Relaxed crystal structures

KSbTeO6 (P-31c), relaxed in r2SCAN:
{"group": "P-31c", "cell": {"a": 5.247, "c": 11.961}, "sites": [["K", "2b", 0, 0, 0], ["Sb", "2c", "1/3", "2/3", 0.25], ["Te", "2d", "2/3", "1/3", 0.25], ["O", "12i", 0.0084, 0.3867, 0.6581]]}
